Relaxed structures from a DFT study of N at the Σ7 (0001) twist grain boundary in hcp Ru

They can include metastable forms and reference structures, such as a clean host or a free molecule. Learned potentials proposed many of the starting structures, and made any amorphous part.

A periodic cell (NRu252), relaxed in r2SCAN with the first 42 atoms held:
253
Lattice="12.3917 0 0 -6.1959 10.7316 0 0 0 25.8435" pbc="T T T"
Ru 8.261 0 1.094
Ru 2.065 3.577 1.094
Ru -4.131 7.154 1.094
Ru 5.596 0.525 1.155
Ru 2.943 1.006 1.155
Ru 0.365 1.547 1.186
Ru 10.049 2.046 1.155
Ru 7.354 2.487 1.186
Ru 4.674 3.119 1.186
Ru -0.6 4.102 1.155
Ru 9.139 4.584 1.155
Ru 6.561 5.124 1.186
Ru 3.853 5.623 1.155
Ru 1.158 6.065 1.186
Ru -1.523 6.697 1.186
Ru 5.596 7.679 1.155
Ru 2.943 8.161 1.155
Ru 0.365 8.702 1.186
Ru -2.343 9.2 1.155
Ru -5.039 9.642 1.186
Ru 4.674 10.274 1.186
Ru 4.131 0 24.749
Ru 6.796 0.525 24.688
Ru 9.449 1.006 24.688
Ru -0.365 1.547 24.658
Ru 2.343 2.046 24.688
Ru 5.038 2.487 24.658
Ru 7.718 3.119 24.658
Ru -2.065 3.577 24.749
Ru 0.6 4.102 24.688
Ru 3.253 4.584 24.688
Ru 5.831 5.124 24.658
Ru 8.539 5.623 24.688
Ru -1.158 6.065 24.658
Ru 1.522 6.697 24.658
Ru 4.131 7.154 24.749
Ru 6.796 7.679 24.688
Ru -2.943 8.161 24.688
Ru -0.365 8.702 24.658
Ru 2.343 9.2 24.688
Ru 5.038 9.642 24.658
Ru -4.674 10.274 24.658
Ru 4.13 0.001 3.295
Ru 1.484 0.495 3.256
Ru 11.221 1.039 3.257
Ru 8.564 1.528 3.253
Ru 5.881 2.044 3.252
Ru 3.236 2.551 3.253
Ru 0.589 3.075 3.251
Ru -2.067 3.578 3.295
Ru 7.681 4.073 3.252
Ru 5.024 4.617 3.252
Ru 2.367 5.105 3.254
Ru -0.316 5.621 3.252
Ru -2.961 6.13 3.254
Ru 6.785 6.653 3.253
Ru 4.13 7.155 3.295
Ru 1.485 7.649 3.252
Ru -1.172 8.195 3.253
Ru -3.829 8.684 3.251
Ru 5.881 9.199 3.257
Ru 3.237 9.706 3.251
Ru 0.591 10.231 3.254
Ru 8.259 0.001 5.363
Ru 5.605 0.509 5.376
Ru 2.956 1.023 5.375
Ru 0.303 1.537 5.392
Ru 10.028 2.049 5.375
Ru 7.372 2.55 5.387
Ru 4.718 3.073 5.387
Ru 2.066 3.579 5.363
Ru -0.594 4.089 5.38
Ru 9.148 4.6 5.376
Ru 6.498 5.11 5.387
Ru 3.833 5.623 5.376
Ru 1.176 6.127 5.386
Ru -1.479 6.65 5.386
Ru -4.13 7.153 5.363
Ru 5.604 7.661 5.375
Ru 2.952 8.173 5.38
Ru 0.302 8.687 5.386
Ru -2.358 9.202 5.379
Ru -5.017 9.702 5.392
Ru 4.714 10.226 5.392
Ru 4.134 0.005 7.549
Ru 1.483 0.508 7.516
Ru 11.208 1.033 7.516
Ru 8.552 1.536 7.529
Ru 5.894 2.045 7.524
Ru 3.247 2.558 7.529
Ru 0.59 3.077 7.511
Ru 10.319 3.58 7.549
Ru 7.672 4.084 7.524
Ru 5.017 4.605 7.524
Ru 2.359 5.109 7.539
Ru -0.306 5.623 7.526
Ru -2.955 6.134 7.539
Ru 6.784 6.641 7.529
Ru 4.13 7.149 7.549
Ru 1.478 7.657 7.526
Ru -1.177 8.186 7.525
Ru -3.829 8.682 7.511
Ru 5.891 9.193 7.516
Ru 3.234 9.707 7.511
Ru 0.59 10.223 7.539
Ru 2.981 1.038 9.649
Ru 0.323 1.608 9.641
Ru 10.002 2.065 9.649
Ru 2.056 3.571 9.614
Ru -4.134 7.166 9.614
Ru -4.967 9.649 9.64
Ru 4.641 10.21 9.64
Ru 2.074 10.729 9.614
Ru 5.606 0.504 9.662
Ru 7.361 2.539 9.66
Ru 4.712 3.088 9.66
Ru -0.592 4.076 9.661
Ru 9.152 4.606 9.661
Ru 6.512 5.107 9.66
Ru 3.826 5.625 9.661
Ru 1.166 6.114 9.658
Ru -1.486 6.665 9.658
Ru 5.602 7.632 9.65
Ru 2.962 8.183 9.661
Ru 0.316 8.686 9.658
Ru -2.373 9.207 9.661
N 12.39 0 10.934
Ru 5.832 2.041 11.736
Ru 7.709 4.035 11.735
Ru 5.042 4.662 11.736
Ru -0.37 5.615 11.73
Ru 1.518 7.608 11.728
Ru -1.153 8.246 11.729
Ru 8.524 1.531 11.758
Ru 3.257 2.583 11.757
Ru 0.604 3.127 11.779
Ru -2.067 3.599 11.811
Ru 2.334 5.102 11.764
Ru -2.948 6.159 11.763
Ru 6.802 6.621 11.757
Ru 4.112 7.145 11.811
Ru -3.794 8.645 11.779
Ru 3.185 9.694 11.779
Ru 0.609 10.206 11.763
Ru -2.048 10.724 11.812
Ru 1.632 0.483 11.884
Ru 11.156 1.175 11.885
Ru 5.794 9.078 11.888
Ru 8.26 0.007 14.022
Ru 2.073 3.574 14.022
Ru 8.257 7.148 14.022
Ru 3.848 1.533 14.079
Ru 6.56 2.027 14.11
Ru 9.14 2.563 14.079
Ru -0.605 3.038 14.076
Ru 4.676 4.035 14.11
Ru 7.356 4.662 14.111
Ru -2.341 5.109 14.077
Ru 0.364 5.602 14.11
Ru 2.943 6.146 14.078
Ru 5.602 6.629 14.079
Ru -1.522 7.614 14.109
Ru 1.162 8.241 14.111
Ru 3.867 8.685 14.076
Ru -3.258 9.733 14.077
Ru -0.598 10.203 14.077
Ru 10.861 0.461 14.18
Ru 1.167 1.093 14.181
Ru 6.564 9.171 14.181
Ru 6.787 0.498 16.183
Ru 9.423 1.026 16.2
Ru -0.32 1.539 16.216
Ru 2.377 2.058 16.2
Ru 5.027 2.537 16.179
Ru 7.683 3.082 16.179
Ru -2.062 3.576 16.222
Ru 0.593 4.077 16.185
Ru 3.238 4.604 16.183
Ru 5.883 5.109 16.18
Ru 8.568 5.625 16.183
Ru -1.169 6.114 16.176
Ru 1.487 6.658 16.176
Ru 4.131 7.155 16.222
Ru 6.793 7.644 16.201
Ru -2.958 8.179 16.185
Ru -0.313 8.687 16.176
Ru 2.37 9.204 16.185
Ru 5.024 9.682 16.216
Ru -4.7 10.238 16.216
Ru -2.064 10.729 16.222
Ru 10.91 0.504 18.334
Ru 1.179 1.029 18.334
Ru 3.839 1.529 18.311
Ru 6.498 2.043 18.317
Ru 9.148 2.557 18.31
Ru -0.592 3.072 18.315
Ru 2.066 3.581 18.296
Ru 4.718 4.081 18.317
Ru 7.373 4.603 18.317
Ru -2.361 5.108 18.307
Ru 0.301 5.62 18.317
Ru 2.953 6.13 18.306
Ru 5.603 6.641 18.311
Ru -4.126 7.15 18.295
Ru -1.477 7.658 18.317
Ru 1.177 8.18 18.317
Ru 3.83 8.68 18.315
Ru 6.5 9.194 18.334
Ru -3.237 9.706 18.314
Ru -0.59 10.22 18.307
Ru 2.062 10.728 18.295
Ru 4.132 0 20.485
Ru 6.787 0.509 20.466
Ru 9.437 1.024 20.468
Ru -0.302 1.535 20.462
Ru 2.365 2.047 20.468
Ru 5.02 2.549 20.456
Ru 7.675 3.071 20.456
Ru -2.066 3.577 20.485
Ru 0.592 4.087 20.468
Ru 3.244 4.6 20.467
Ru 5.895 5.109 20.456
Ru 8.558 5.622 20.467
Ru -1.176 6.127 20.455
Ru 1.479 6.648 20.455
Ru 4.131 7.152 20.485
Ru 6.788 7.66 20.468
Ru -2.951 8.176 20.469
Ru -0.3 8.687 20.455
Ru 2.361 9.199 20.469
Ru 5.018 9.701 20.462
Ru -4.714 10.226 20.462
Ru 8.26 -0.001 22.55
Ru 2.065 3.577 22.549
Ru -4.131 7.153 22.549
Ru 10.905 0.494 22.592
Ru 1.171 1.039 22.593
Ru 3.827 1.526 22.591
Ru 6.51 2.043 22.591
Ru 9.155 2.551 22.591
Ru -0.592 3.076 22.59
Ru 4.71 4.071 22.591
Ru 7.366 4.615 22.591
Ru -2.369 5.104 22.59
Ru 0.314 5.62 22.591
Ru 2.958 6.127 22.59
Ru 5.604 6.652 22.591
Ru -1.485 7.648 22.591
Ru 1.17 8.192 22.591
Ru 3.827 8.679 22.59
Ru 6.51 9.196 22.592
Ru -3.236 9.705 22.591
Ru -0.591 10.229 22.59

A periodic cell (NRu252), relaxed in r2SCAN with the first 42 atoms held:
253
Lattice="12.3917 0 0 -6.1959 10.7316 0 0 0 25.8435" pbc="T T T"
Ru 8.261 0 1.094
Ru 2.065 3.577 1.094
Ru -4.131 7.154 1.094
Ru 5.596 0.525 1.155
Ru 2.943 1.006 1.155
Ru 0.365 1.547 1.186
Ru 10.049 2.046 1.155
Ru 7.354 2.487 1.186
Ru 4.674 3.119 1.186
Ru -0.6 4.102 1.155
Ru 9.139 4.584 1.155
Ru 6.561 5.124 1.186
Ru 3.853 5.623 1.155
Ru 1.158 6.065 1.186
Ru -1.523 6.697 1.186
Ru 5.596 7.679 1.155
Ru 2.943 8.161 1.155
Ru 0.365 8.702 1.186
Ru -2.343 9.2 1.155
Ru -5.039 9.642 1.186
Ru 4.674 10.274 1.186
Ru 4.131 0 24.749
Ru 6.796 0.525 24.688
Ru 9.449 1.006 24.688
Ru -0.365 1.547 24.658
Ru 2.343 2.046 24.688
Ru 5.038 2.487 24.658
Ru 7.718 3.119 24.658
Ru -2.065 3.577 24.749
Ru 0.6 4.102 24.688
Ru 3.253 4.584 24.688
Ru 5.831 5.124 24.658
Ru 8.539 5.623 24.688
Ru -1.158 6.065 24.658
Ru 1.522 6.697 24.658
Ru 4.131 7.154 24.749
Ru 6.796 7.679 24.688
Ru -2.943 8.161 24.688
Ru -0.365 8.702 24.658
Ru 2.343 9.2 24.688
Ru 5.038 9.642 24.658
Ru -4.674 10.274 24.658
Ru 11.221 1.041 3.25
Ru 4.13 0.001 3.294
Ru 1.486 0.497 3.257
Ru 8.564 1.528 3.254
Ru 5.882 2.045 3.251
Ru 3.236 2.552 3.255
Ru 0.593 3.076 3.255
Ru -2.065 3.578 3.295
Ru 7.683 4.072 3.251
Ru 5.025 4.618 3.252
Ru 2.368 5.105 3.252
Ru -0.316 5.622 3.252
Ru -2.961 6.13 3.253
Ru 6.787 6.653 3.253
Ru 4.13 7.155 3.296
Ru 1.486 7.649 3.252
Ru -1.171 8.196 3.253
Ru -3.828 8.682 3.253
Ru 5.882 9.198 3.252
Ru 3.237 9.707 3.254
Ru 0.591 10.231 3.254
Ru 8.263 0 5.36
Ru 5.61 0.509 5.377
Ru 2.955 1.02 5.379
Ru 0.302 1.534 5.388
Ru 10.03 2.047 5.378
Ru 7.376 2.55 5.386
Ru 4.722 3.074 5.381
Ru 2.067 3.581 5.365
Ru -0.591 4.09 5.372
Ru 9.15 4.6 5.375
Ru 6.5 5.112 5.385
Ru 3.836 5.626 5.379
Ru 1.177 6.129 5.387
Ru -1.478 6.651 5.385
Ru -4.129 7.154 5.359
Ru 5.605 7.663 5.376
Ru 2.954 8.179 5.377
Ru 0.305 8.688 5.388
Ru -2.358 9.2 5.381
Ru -5.019 9.701 5.383
Ru 4.718 10.224 5.39
Ru 1.477 0.499 7.519
Ru 11.207 1.024 7.497
Ru 8.561 1.533 7.539
Ru 5.901 2.046 7.514
Ru 3.254 2.557 7.52
Ru 0.584 3.076 7.523
Ru -2.068 3.582 7.547
Ru 7.676 4.084 7.523
Ru 5.023 4.609 7.518
Ru 2.363 5.116 7.513
Ru -0.304 5.628 7.52
Ru -2.952 6.132 7.535
Ru 6.787 6.645 7.534
Ru 1.48 7.661 7.527
Ru -1.176 8.184 7.527
Ru -3.834 8.682 7.529
Ru 5.895 9.195 7.52
Ru 3.247 9.71 7.539
Ru 0.594 10.226 7.538
Ru -2.056 10.727 7.521
Ru 4.132 7.155 7.555
Ru 8.266 0.001 9.619
Ru 3.01 0.98 9.64
Ru 0.252 1.524 9.634
Ru 4.734 3.091 9.638
Ru 2.08 3.629 9.591
Ru -0.612 4.107 9.645
Ru -4.125 7.148 9.614
Ru -5.025 9.671 9.647
Ru 5.595 0.502 9.659
Ru 10.038 2.047 9.66
Ru 7.374 2.54 9.659
Ru 9.151 4.6 9.662
Ru 6.514 5.117 9.659
Ru 3.819 5.625 9.664
Ru 1.178 6.11 9.664
Ru -1.486 6.663 9.657
Ru 5.607 7.652 9.661
Ru 2.963 8.182 9.661
Ru 0.32 8.695 9.659
Ru -2.36 9.217 9.66
Ru 4.721 10.246 9.665
N 1.786 1.978 10.958
Ru 5.855 2.034 11.711
Ru 7.708 4.047 11.733
Ru 5.037 4.667 11.712
Ru -0.36 5.632 11.722
Ru 1.518 7.623 11.727
Ru -1.149 8.243 11.729
Ru -3.826 8.66 11.734
Ru 5.842 9.182 11.719
Ru 11.178 1.054 11.753
Ru 8.55 1.54 11.766
Ru -2.054 3.573 11.828
Ru 2.35 5.157 11.782
Ru -2.941 6.14 11.766
Ru 6.806 6.621 11.773
Ru 4.134 7.154 11.829
Ru 3.266 9.722 11.76
Ru 0.602 10.217 11.766
Ru 1.498 0.316 11.931
Ru 3.377 2.638 11.884
Ru 0.512 3.157 11.861
Ru -2.001 10.688 11.864
Ru 8.259 7.145 14.019
Ru 2.066 10.725 14.017
Ru 10.874 0.468 14.133
Ru 3.863 1.527 14.114
Ru 6.55 2.028 14.103
Ru 9.132 2.569 14.089
Ru -0.623 3.039 14.118
Ru 2.068 3.587 14.075
Ru 4.669 4.04 14.121
Ru 7.347 4.66 14.115
Ru -2.351 5.109 14.084
Ru 0.357 5.59 14.113
Ru 2.945 6.151 14.094
Ru 5.594 6.623 14.082
Ru -1.53 7.609 14.108
Ru 1.151 8.234 14.108
Ru 3.85 8.69 14.082
Ru 6.537 9.188 14.118
Ru -3.256 9.719 14.072
Ru -0.599 10.195 14.09
Ru 1.134 1.091 14.184
Ru 6.785 0.5 16.183
Ru 9.425 1.025 16.189
Ru -0.327 1.536 16.219
Ru 2.374 2.05 16.207
Ru 5.028 2.538 16.188
Ru 7.675 3.08 16.181
Ru 10.315 3.58 16.237
Ru 0.585 4.078 16.202
Ru 3.239 4.607 16.195
Ru 5.883 5.112 16.191
Ru 8.56 5.628 16.183
Ru -1.175 6.113 16.18
Ru 1.482 6.656 16.18
Ru 4.131 7.156 16.227
Ru 6.786 7.655 16.182
Ru -2.962 8.178 16.182
Ru -0.316 8.682 16.183
Ru 2.364 9.202 16.18
Ru 5.021 9.689 16.19
Ru -4.71 10.228 16.196
Ru -2.068 10.719 16.234
Ru 10.906 0.501 18.326
Ru 1.175 1.023 18.332
Ru 3.836 1.527 18.317
Ru 6.496 2.041 18.321
Ru 9.143 2.552 18.313
Ru -0.598 3.069 18.321
Ru 2.063 3.578 18.301
Ru 4.716 4.081 18.323
Ru 7.371 4.603 18.32
Ru -2.365 5.11 18.312
Ru 0.298 5.621 18.322
Ru 2.95 6.133 18.311
Ru 5.604 6.645 18.309
Ru 8.259 7.153 18.294
Ru -1.481 7.657 18.32
Ru 1.175 8.179 18.318
Ru 3.83 8.683 18.31
Ru 6.494 9.195 18.323
Ru -3.245 9.704 18.314
Ru -0.591 10.219 18.31
Ru 2.061 10.728 18.292
Ru 6.786 0.507 20.468
Ru 9.436 1.021 20.469
Ru -0.304 1.532 20.462
Ru 2.362 2.045 20.469
Ru 5.019 2.549 20.459
Ru 7.673 3.071 20.457
Ru 10.323 3.577 20.486
Ru 0.59 4.086 20.471
Ru 3.242 4.6 20.47
Ru 5.894 5.11 20.458
Ru 8.556 5.623 20.468
Ru -1.178 6.126 20.458
Ru 1.478 6.648 20.458
Ru 4.13 7.153 20.484
Ru 6.786 7.662 20.467
Ru -2.953 8.174 20.468
Ru -0.303 8.686 20.456
Ru 2.36 9.199 20.468
Ru 5.017 9.701 20.459
Ru -4.718 10.223 20.46
Ru -2.066 10.729 20.485
Ru 10.904 0.493 22.592
Ru 1.17 1.038 22.593
Ru 3.827 1.525 22.591
Ru 6.509 2.042 22.591
Ru 9.154 2.55 22.592
Ru -0.594 3.076 22.591
Ru 2.064 3.576 22.551
Ru 4.71 4.07 22.591
Ru 7.365 4.615 22.593
Ru -2.37 5.103 22.591
Ru 0.313 5.62 22.593
Ru 2.958 6.128 22.591
Ru 5.603 6.652 22.591
Ru 8.26 7.153 22.55
Ru -1.486 7.648 22.592
Ru 1.17 8.193 22.591
Ru 3.826 8.679 22.591
Ru 6.509 9.196 22.593
Ru -3.238 9.704 22.59
Ru -0.592 10.229 22.591
Ru 2.064 10.73 22.55

A periodic cell (NRu252), relaxed in r2SCAN with the first 42 atoms held:
253
Lattice="12.3917 0 0 -6.1959 10.7316 0 0 0 25.8435" pbc="T T T"
Ru 8.261 0 1.094
Ru 2.065 3.577 1.094
Ru -4.131 7.154 1.094
Ru 5.596 0.525 1.155
Ru 2.943 1.006 1.155
Ru 0.365 1.547 1.186
Ru 10.049 2.046 1.155
Ru 7.354 2.487 1.186
Ru 4.674 3.119 1.186
Ru -0.6 4.102 1.155
Ru 9.139 4.584 1.155
Ru 6.561 5.124 1.186
Ru 3.853 5.623 1.155
Ru 1.158 6.065 1.186
Ru -1.523 6.697 1.186
Ru 5.596 7.679 1.155
Ru 2.943 8.161 1.155
Ru 0.365 8.702 1.186
Ru -2.343 9.2 1.155
Ru -5.039 9.642 1.186
Ru 4.674 10.274 1.186
Ru 4.131 0 24.749
Ru 6.796 0.525 24.688
Ru 9.449 1.006 24.688
Ru -0.365 1.547 24.658
Ru 2.343 2.046 24.688
Ru 5.038 2.487 24.658
Ru 7.718 3.119 24.658
Ru -2.065 3.577 24.749
Ru 0.6 4.102 24.688
Ru 3.253 4.584 24.688
Ru 5.831 5.124 24.658
Ru 8.539 5.623 24.688
Ru -1.158 6.065 24.658
Ru 1.522 6.697 24.658
Ru 4.131 7.154 24.749
Ru 6.796 7.679 24.688
Ru -2.943 8.161 24.688
Ru -0.365 8.702 24.658
Ru 2.343 9.2 24.688
Ru 5.038 9.642 24.658
Ru -4.674 10.274 24.658
Ru 4.135 0.002 3.296
Ru 1.49 0.497 3.252
Ru 11.224 1.042 3.253
Ru 8.569 1.53 3.254
Ru 5.884 2.046 3.253
Ru 3.24 2.554 3.254
Ru 0.595 3.08 3.252
Ru -2.062 3.582 3.301
Ru 7.687 4.074 3.25
Ru 5.029 4.619 3.252
Ru 2.372 5.109 3.253
Ru -0.312 5.623 3.255
Ru -2.954 6.131 3.258
Ru 6.792 6.656 3.252
Ru 4.136 7.157 3.294
Ru 1.49 7.651 3.251
Ru -1.167 8.196 3.251
Ru -3.825 8.685 3.253
Ru 5.885 9.201 3.251
Ru 3.239 9.708 3.252
Ru 0.595 10.233 3.254
Ru 8.269 0.004 5.36
Ru 5.613 0.515 5.378
Ru 2.964 1.027 5.378
Ru 0.313 1.537 5.386
Ru 10.039 2.049 5.375
Ru 7.381 2.551 5.387
Ru 4.726 3.077 5.386
Ru 2.078 3.582 5.36
Ru -0.579 4.091 5.381
Ru 9.155 4.604 5.382
Ru 6.504 5.117 5.386
Ru 3.846 5.629 5.376
Ru 1.188 6.134 5.387
Ru -1.468 6.659 5.391
Ru -4.123 7.163 5.359
Ru 5.613 7.669 5.375
Ru 2.963 8.184 5.375
Ru 0.311 8.695 5.388
Ru -2.352 9.208 5.378
Ru -5.009 9.71 5.387
Ru 4.728 10.23 5.385
Ru 1.493 0.517 7.528
Ru 11.232 1.032 7.514
Ru 8.569 1.534 7.529
Ru 5.91 2.053 7.527
Ru 3.261 2.567 7.537
Ru 0.612 3.073 7.51
Ru -2.053 3.579 7.539
Ru 7.677 4.085 7.496
Ru 5.035 4.615 7.527
Ru 2.383 5.119 7.527
Ru -0.284 5.635 7.517
Ru -2.943 6.15 7.521
Ru 6.795 6.658 7.528
Ru 1.498 7.675 7.517
Ru -1.165 8.196 7.514
Ru -3.823 8.701 7.529
Ru 5.909 9.207 7.525
Ru 3.258 9.721 7.532
Ru 0.603 10.231 7.54
Ru 4.142 0.007 7.558
Ru 4.146 7.165 7.551
Ru 8.28 0.01 9.619
Ru 10.044 2.034 9.645
Ru 2.076 3.589 9.616
Ru -0.514 4.045 9.645
Ru 9.105 4.593 9.628
Ru 1.227 6.144 9.631
Ru -1.455 6.739 9.648
Ru -4.133 7.187 9.601
Ru 5.621 0.518 9.663
Ru 2.982 1.046 9.659
Ru 0.337 1.561 9.659
Ru 7.395 2.555 9.664
Ru 4.734 3.096 9.661
Ru 6.541 5.12 9.662
Ru 3.854 5.639 9.66
Ru 5.619 7.668 9.663
Ru 2.986 8.202 9.652
Ru 0.324 8.698 9.663
Ru -2.345 9.209 9.676
Ru -5.004 9.709 9.664
Ru 4.734 10.242 9.657
N -1.782 5.045 10.933
Ru 1.545 0.49 11.725
Ru 11.274 1.073 11.718
Ru 5.861 2.051 11.732
Ru 5.071 4.69 11.733
Ru 2.374 5.125 11.742
Ru 1.552 7.645 11.712
Ru 5.857 9.2 11.737
Ru 4.151 0.015 11.823
Ru 8.577 1.543 11.753
Ru 3.282 2.603 11.77
Ru 0.662 3.019 11.802
Ru 7.67 4.039 11.764
Ru -0.178 5.689 11.816
Ru 6.82 6.645 11.761
Ru 4.136 7.171 11.829
Ru -1.118 8.321 11.773
Ru -3.845 8.709 11.762
Ru 3.279 9.745 11.769
Ru 0.616 10.224 11.763
Ru -3.015 6.263 11.854
Ru 10.312 3.424 11.964
Ru 2.05 3.563 14.031
Ru 8.235 7.146 14.048
Ru 2.051 10.716 14.02
Ru 10.845 0.444 14.11
Ru 1.134 1.066 14.117
Ru 3.826 1.521 14.079
Ru 6.535 2.014 14.126
Ru 9.099 2.546 14.111
Ru -0.609 3.031 14.087
Ru 4.652 4.02 14.105
Ru 7.329 4.637 14.132
Ru -2.369 5.096 14.142
Ru 2.916 6.142 14.074
Ru 5.57 6.612 14.074
Ru -1.555 7.573 14.112
Ru 1.134 8.204 14.11
Ru 3.83 8.674 14.081
Ru 6.534 9.167 14.12
Ru -3.272 9.719 14.083
Ru -0.62 10.189 14.073
Ru 0.319 5.589 14.182
Ru 6.769 0.484 16.184
Ru 9.414 1.01 16.19
Ru -0.335 1.519 16.188
Ru 2.348 2.038 16.182
Ru 5.004 2.526 16.18
Ru 7.654 3.071 16.203
Ru 10.309 3.56 16.242
Ru 0.579 4.055 16.218
Ru 3.221 4.593 16.183
Ru 5.859 5.102 16.186
Ru 8.535 5.617 16.201
Ru -1.193 6.104 16.209
Ru 1.471 6.649 16.195
Ru 4.111 7.141 16.221
Ru 6.76 7.645 16.199
Ru -2.978 8.171 16.184
Ru -0.334 8.675 16.184
Ru 2.345 9.191 16.175
Ru 5.005 9.682 16.18
Ru -4.728 10.222 16.184
Ru -2.08 10.717 16.221
Ru 10.897 0.494 18.326
Ru 1.162 1.016 18.319
Ru 3.819 1.519 18.307
Ru 6.479 2.031 18.321
Ru 9.131 2.542 18.314
Ru -0.606 3.053 18.32
Ru 2.058 3.566 18.298
Ru 4.702 4.072 18.32
Ru 7.355 4.596 18.328
Ru -2.379 5.096 18.322
Ru 0.288 5.61 18.331
Ru 2.94 6.121 18.312
Ru 5.586 6.635 18.312
Ru 8.244 7.148 18.296
Ru -1.494 7.652 18.323
Ru 1.162 8.174 18.32
Ru 3.817 8.675 18.304
Ru 6.481 9.19 18.321
Ru -3.257 9.701 18.31
Ru -0.606 10.211 18.308
Ru 2.05 10.719 18.292
Ru 6.778 0.502 20.468
Ru 9.428 1.015 20.468
Ru -0.311 1.524 20.457
Ru 2.353 2.038 20.468
Ru 5.008 2.543 20.457
Ru 7.664 3.065 20.459
Ru 10.317 3.57 20.488
Ru 0.584 4.078 20.471
Ru 3.235 4.594 20.469
Ru 5.884 5.105 20.459
Ru 8.547 5.618 20.469
Ru -1.186 6.121 20.459
Ru 1.471 6.644 20.457
Ru 4.121 7.149 20.484
Ru 6.777 7.658 20.469
Ru -2.962 8.172 20.468
Ru -0.31 8.682 20.46
Ru 2.353 9.194 20.467
Ru 5.009 9.696 20.458
Ru -4.725 10.22 20.457
Ru -2.074 10.725 20.484
Ru 8.256 7.151 22.55
Ru 10.901 0.491 22.592
Ru 1.166 1.035 22.592
Ru 3.822 1.523 22.591
Ru 6.505 2.039 22.591
Ru 9.149 2.546 22.59
Ru -0.597 3.072 22.59
Ru 2.061 3.573 22.55
Ru 4.705 4.068 22.592
Ru 7.362 4.613 22.593
Ru -2.373 5.1 22.592
Ru 0.31 5.617 22.593
Ru 2.954 6.125 22.591
Ru 5.599 6.65 22.591
Ru -1.491 7.646 22.591
Ru 1.166 8.19 22.592
Ru 3.822 8.677 22.591
Ru 6.505 9.194 22.591
Ru -3.242 9.702 22.591
Ru -0.597 10.227 22.59
Ru 2.059 10.727 22.551
